Relaxed structures: AgTlO2

Films of AgTlO2 with (11-20) faces were cut to different thicknesses. Each has the bulk's composition, and bare surfaces. The in-plane lattice was held at the bulk's, and all atoms relaxed.

AgTlO2 (R-3m), relaxed in r2SCAN+D4 (our DFT code):
{"group": "R-3m", "cell": {"a": 3.412, "c": 19.18}, "sites": [["Ag", "3b", 0, 0, 0.5], ["O", "6c", 0, 0, 0.3923], ["Tl", "3a", 0, 0, 0]]}

The (11-20) surface of AgTlO2 (R-3m), 3.4 Å film, relaxed in r2SCAN (our DFT code):
8
Lattice="6.6986 0.0127 0 -1.764 5.6676 0 0 0 14.7126" pbc="T T F"
O 5.205 0.905 6.483
O -0.27 4.776 6.483
Ag 3.349 0.006 6.654
Tl -0.882 2.834 6.76
Tl 0 0 7.953
Ag 2.467 2.84 8.058
O 0.612 1.942 8.229
O 4.323 3.738 8.229

The (11-20) surface of AgTlO2 (R-3m), 3.4 Å film, relaxed in PBEsol (our DFT code):
8
Lattice="6.654 0 0 -1.763 5.6644 0 0 0 14.7126" pbc="T T F"
O 5.161 0.88 6.462
O -0.27 4.784 6.462
Ag 3.327 0 6.674
Tl -0.882 2.832 6.802
Tl 0 0 7.911
Ag 2.445 2.832 8.039
O 0.612 1.952 8.25
O 4.279 3.713 8.25

The (11-20) surface of AgTlO2 (R-3m), 3.4 Å film, relaxed in r2SCAN+D4 (our DFT code):
8
Lattice="6.6897 0.0193 0 -1.7561 5.6421 0 0 0 14.7126" pbc="T T F"
O 5.202 0.899 6.481
O -0.269 4.762 6.481
Ag 3.345 0.01 6.654
Tl -0.878 2.821 6.746
Tl 0 0 7.967
Ag 2.467 2.831 8.059
O 0.609 1.941 8.232
O 4.324 3.72 8.232

The (11-20) surface of AgTlO2 (R-3m), 3.4 Å film, relaxed in LDA (CP2K):
8
Lattice="6.6289 0.0026 0 -1.7541 5.6358 0 0 0 14.7126" pbc="T T F"
O 5.143 0.853 6.474
O -0.268 4.785 6.474
Ag 3.314 0.001 6.726
Tl -0.877 2.818 6.773
Tl 0 0 7.939
Ag 2.437 2.819 7.987
O 0.609 1.967 8.238
O 4.266 3.671 8.238

The (11-20) surface of AgTlO2 (R-3m), 5.1 Å film, relaxed in r2SCAN (our DFT code):
12
Lattice="6.6986 0.0127 0 -1.764 5.6676 0 0 0 16.4251" pbc="T T F"
O 5.266 0.876 6.504
Tl -0.882 2.834 6.549
O -0.332 4.804 6.504
Ag 3.349 0.006 6.735
Tl 0 0 8.213
O 0.575 2.097 8.213
Ag 2.467 2.84 8.213
O 4.359 3.584 8.213
Ag 3.349 0.006 9.69
O 5.266 0.876 9.921
Tl -0.882 2.834 9.876
O -0.332 4.804 9.921

The (11-20) surface of AgTlO2 (R-3m), 5.1 Å film, relaxed in PBEsol (our DFT code):
12
Lattice="6.654 0 0 -1.763 5.6644 0 0 0 16.4251" pbc="T T F"
O 5.227 0.847 6.499
O -0.336 4.818 6.499
Tl -0.882 2.832 6.56
Ag 3.327 0 6.762
Tl 0 0 8.213
O 0.57 2.113 8.213
Ag 2.445 2.832 8.213
O 4.321 3.552 8.213
Ag 3.327 0 9.663
O 5.227 0.847 9.926
Tl -0.882 2.832 9.865
O -0.336 4.818 9.926

The (11-20) surface of AgTlO2 (R-3m), 5.1 Å film, relaxed in r2SCAN+D4 (our DFT code):
12
Lattice="6.6897 0.0193 0 -1.7561 5.6421 0 0 0 16.4251" pbc="T T F"
O 5.262 0.872 6.502
Tl -0.878 2.821 6.545
O -0.328 4.789 6.502
Ag 3.345 0.01 6.739
Tl 0 0 8.213
O 0.575 2.094 8.213
Ag 2.467 2.831 8.213
O 4.359 3.568 8.213
Ag 3.345 0.01 9.686
O 5.262 0.872 9.923
Tl -0.878 2.821 9.88
O -0.328 4.789 9.923

The (11-20) surface of AgTlO2 (R-3m), 5.1 Å film, relaxed in LDA (CP2K):
12
Lattice="6.6289 0.0026 0 -1.7541 5.6358 0 0 0 16.4251" pbc="T T F"
O 5.209 0.819 6.519
O -0.334 4.819 6.519
Tl -0.877 2.818 6.554
Ag 3.314 0.001 6.8
Tl 0 0 8.213
O 0.562 2.126 8.213
Ag 2.437 2.819 8.213
O 4.313 3.513 8.213
Ag 3.314 0.001 9.625
O 5.209 0.819 9.906
Tl -0.877 2.818 9.871
O -0.334 4.819 9.906

The (11-20) surface of AgTlO2 (R-3m), 6.9 Å film, relaxed in r2SCAN (our DFT code):
16
Lattice="6.6986 0.0127 0 -1.764 5.6676 0 0 0 18.1377" pbc="T T F"
O 5.273 0.867 6.48
O -0.338 4.814 6.48
Tl -0.882 2.834 6.621
Ag 3.349 0.006 6.771
Tl 0 0 8.087
O 0.534 2.149 8.28
O 4.401 3.531 8.28
Ag 2.467 2.84 8.356
Ag 3.349 0.006 9.781
O 5.283 0.698 9.858
O -0.348 4.983 9.858
Tl -0.882 2.834 10.05
Ag 2.467 2.84 11.366
Tl 0 0 11.516
O 0.544 1.98 11.658
O 4.391 3.701 11.658

The (11-20) surface of AgTlO2 (R-3m), 6.9 Å film, relaxed in PBEsol (our DFT code):
16
Lattice="6.654 0 0 -1.763 5.6644 0 0 0 18.1377" pbc="T T F"
O 5.226 0.841 6.471
O -0.335 4.823 6.471
Tl -0.882 2.832 6.643
Ag 3.327 0 6.798
Tl 0 0 8.077
O 0.53 2.158 8.29
O 4.361 3.506 8.29
Ag 2.445 2.832 8.373
Ag 3.327 0 9.765
O 5.242 0.674 9.848
O -0.351 4.99 9.848
Tl -0.882 2.832 10.061
Ag 2.445 2.832 11.34
Tl 0 0 11.494
O 0.547 1.991 11.667
O 4.344 3.674 11.667

The (11-20) surface of AgTlO2 (R-3m), 6.9 Å film, relaxed in r2SCAN+D4 (our DFT code):
16
Lattice="6.6897 0.0193 0 -1.7561 5.6421 0 0 0 18.1377" pbc="T T F"
O 5.267 0.864 6.482
O -0.333 4.797 6.482
Tl -0.878 2.821 6.616
Ag 3.345 0.01 6.789
Tl 0 0 8.091
O 0.535 2.145 8.279
O 4.399 3.517 8.279
Ag 2.467 2.831 8.355
Ag 3.345 0.01 9.783
O 5.277 0.696 9.858
O -0.343 4.966 9.858
Tl -0.878 2.821 10.046
Ag 2.467 2.831 11.348
Tl 0 0 11.521
O 0.545 1.976 11.656
O 4.389 3.685 11.656

The (11-20) surface of AgTlO2 (R-3m), 6.9 Å film, relaxed in LDA (CP2K):
16
Lattice="6.6289 0.0026 0 -1.7541 5.6358 0 0 0 18.1377" pbc="T T F"
O 5.199 0.82 6.495
O -0.324 4.819 6.495
Tl -0.877 2.818 6.639
Ag 3.314 0.001 6.878
Tl 0 0 8.084
O 0.525 2.163 8.297
O 4.349 3.476 8.297
Ag 2.437 2.819 8.376
Ag 3.314 0.001 9.761
O 5.226 0.658 9.841
O -0.352 4.981 9.841
Tl -0.877 2.818 10.053
Ag 2.437 2.819 11.26
Tl 0 0 11.499
O 0.553 2.001 11.643
O 4.322 3.638 11.643

The (11-20) surface of AgTlO2 (R-3m), 8.6 Å film, relaxed in r2SCAN (our DFT code):
20
Lattice="6.6986 0.0127 0 -1.764 5.6676 0 0 0 19.8502" pbc="T T F"
O 5.273 0.864 6.507
O -0.339 4.816 6.507
Tl -0.882 2.834 6.576
Ag 3.349 0.006 6.84
Tl 0 0 8.15
O 0.535 2.161 8.246
O 4.4 3.519 8.246
Ag 2.467 2.84 8.355
Ag 3.349 0.006 9.925
O 5.324 0.645 9.925
Tl -0.882 2.834 9.925
O -0.39 5.035 9.925
Ag 2.467 2.84 11.495
O 0.535 2.161 11.604
O 4.4 3.519 11.604
Tl 0 0 11.701
Ag 3.349 0.006 13.01
O 5.273 0.864 13.343
Tl -0.882 2.834 13.274
O -0.339 4.816 13.343

The (11-20) surface of AgTlO2 (R-3m), 8.6 Å film, relaxed in PBEsol (our DFT code):
20
Lattice="6.654 0 0 -1.763 5.6644 0 0 0 19.8502" pbc="T T F"
O 5.224 0.838 6.506
O -0.333 4.826 6.506
Tl -0.882 2.832 6.594
Ag 3.327 0 6.889
Tl 0 0 8.148
O 0.535 2.168 8.249
O 4.356 3.497 8.249
Ag 2.445 2.832 8.363
Ag 3.327 0 9.925
O 5.283 0.624 9.925
Tl -0.882 2.832 9.925
O -0.392 5.04 9.925
Ag 2.445 2.832 11.487
O 0.535 2.168 11.601
O 4.356 3.497 11.601
Tl 0 0 11.703
Ag 3.327 0 12.961
O 5.224 0.838 13.345
Tl -0.882 2.832 13.256
O -0.333 4.826 13.345

The (11-20) surface of AgTlO2 (R-3m), 8.6 Å film, relaxed in r2SCAN+D4 (our DFT code):
20
Lattice="6.6897 0.0193 0 -1.7561 5.6421 0 0 0 19.8502" pbc="T T F"
O 5.266 0.862 6.513
O -0.333 4.799 6.513
Tl -0.878 2.821 6.577
Ag 3.345 0.01 6.873
Tl 0 0 8.154
O 0.537 2.156 8.249
O 4.396 3.506 8.249
Ag 2.467 2.831 8.363
Ag 3.345 0.01 9.925
O 5.316 0.645 9.925
Tl -0.878 2.821 9.925
O -0.382 5.017 9.925
Ag 2.467 2.831 11.487
O 0.537 2.156 11.601
O 4.396 3.506 11.601
Tl 0 0 11.697
Ag 3.345 0.01 12.977
O 5.266 0.862 13.338
Tl -0.878 2.821 13.273
O -0.333 4.799 13.338

The (11-20) surface of AgTlO2 (R-3m), 8.6 Å film, relaxed in LDA (CP2K):
20
Lattice="6.6289 0.0026 0 -1.7541 5.6358 0 0 0 19.8502" pbc="T T F"
O 5.194 0.818 6.54
O -0.319 4.821 6.54
Tl -0.877 2.818 6.598
Ag 3.314 0.001 6.999
Tl 0 0 8.156
O 0.532 2.168 8.262
O 4.342 3.47 8.262
Ag 2.437 2.819 8.4
Ag 3.314 0.001 9.925
O 5.264 0.613 9.925
Tl -0.877 2.818 9.925
O -0.389 5.025 9.925
Ag 2.437 2.819 11.451
O 0.532 2.168 11.589
O 4.342 3.47 11.589
Tl 0 0 11.694
Ag 3.314 0.001 12.851
O 5.194 0.818 13.31
Tl -0.877 2.818 13.252
O -0.319 4.821 13.31
